Relaxed surfaces of Ni3O8 (R-3)

Miller indices refer to the conventional cell with roughly a = 6.6 Å, c = 8.0 Å. A slab's termination, or an adsorbate's site, needn't be the most stable one. Unless it was free, the lattice is the bulk crystal's, which may come from another functional.

A (10-11) slab with H2O added as an adsorbate (H2Ni12O33, net moment 7 μB), relaxed in r2SCAN with the first 22 atoms held:
47
Lattice="-4.5863 4.6597 0 -4.7038 -4.6597 0 0 0 21.8067" pbc="T T F"
O -2.923 -2.715 5.665
O -2.864 1.944 5.665
O -5.216 -4.109 5.758
O -6.552 -1.707 5.828
O -1.907 -1.707 5.828
O -5.157 0.551 5.758
Ni -4.732 -2.256 6.203
Ni -7.018 0.13 6.176
Ni -2.373 0.13 6.176
Ni -4.674 2.404 6.203
O -8.935 -0.309 6.548
O -4.29 -0.309 6.548
O -4.409 -2.667 8.074
O -6.621 0.446 8.058
O -1.976 0.446 8.058
O -4.35 1.993 8.074
Ni -4.787 -4.558 8.49
Ni -4.728 0.102 8.49
O -5.106 -1.789 8.907
O -7.481 -0.243 8.922
O -2.836 -0.243 8.922
O -5.048 2.87 8.907
O -5.273 0.637 10.234
O -5.308 -4.027 10.251
O -2.827 -2.73 10.468
O -2.755 1.928 10.464
Ni -4.716 -2.326 10.783
Ni -6.992 0.017 10.805
Ni -2.347 0.007 10.796
Ni -4.647 2.347 10.782
O -6.575 -1.919 11.152
O -1.944 -1.912 11.157
O -4.093 -0.642 11.31
O -3.989 4.032 11.407
O -4.37 -2.785 12.653
O -6.472 0.283 12.741
O -1.919 0.279 12.666
O -4.284 1.779 12.733
Ni -4.571 -0.12 13.071
Ni -4.527 4.544 13.131
O -5.01 -1.919 13.488
O -2.755 -0.366 13.546
O -7.292 -0.243 13.637
O -4.856 2.603 13.599
H -5.273 -3.225 14.856
H -1.45 0.176 15.006
O -0.523 0.469 14.999

A (10-11) slab with NH3 added as an adsorbate (H3NNi12O32, net moment 5.2 μB), relaxed in r2SCAN with the first 22 atoms held:
48
Lattice="-4.5863 4.6597 0 -4.7038 -4.6597 0 0 0 21.8067" pbc="T T F"
O -2.923 -2.715 5.665
O -2.864 1.944 5.665
O -5.216 -4.109 5.758
O -6.552 -1.707 5.828
O -1.907 -1.707 5.828
O -5.157 0.551 5.758
Ni -4.732 -2.256 6.203
Ni -7.018 0.13 6.176
Ni -2.373 0.13 6.176
Ni -4.674 2.404 6.203
O -8.935 -0.309 6.548
O -4.29 -0.309 6.548
O -4.409 -2.667 8.074
O -6.621 0.446 8.058
O -1.976 0.446 8.058
O -4.35 1.993 8.074
Ni -4.787 -4.558 8.49
Ni -4.728 0.102 8.49
O -5.106 -1.789 8.907
O -7.481 -0.243 8.922
O -2.836 -0.243 8.922
O -5.048 2.87 8.907
O -5.27 0.629 10.22
O -5.222 -4.128 10.393
O -2.849 -2.673 10.467
O -2.803 1.992 10.463
Ni -4.729 -2.216 10.833
Ni -7.008 0.097 10.766
Ni -4.709 2.384 10.759
Ni -2.414 0.065 10.851
O -1.96 -1.861 11.161
O -6.653 -1.808 11.158
O -8.948 -0.338 11.189
O -4.102 -0.515 11.47
O -6.637 0.379 12.643
O -4.373 2.036 12.649
O -4.405 -2.756 12.785
O -1.924 0.439 12.767
Ni -4.732 -4.625 13.083
Ni -4.659 0.033 13.164
O -5.057 2.912 13.441
O -7.501 -0.322 13.455
O -4.98 -1.927 13.647
O -2.74 -0.079 13.689
N -5.246 0.568 15.005
H -5.336 1.581 14.951
H -6.165 0.16 15.152
H -4.622 0.315 15.76
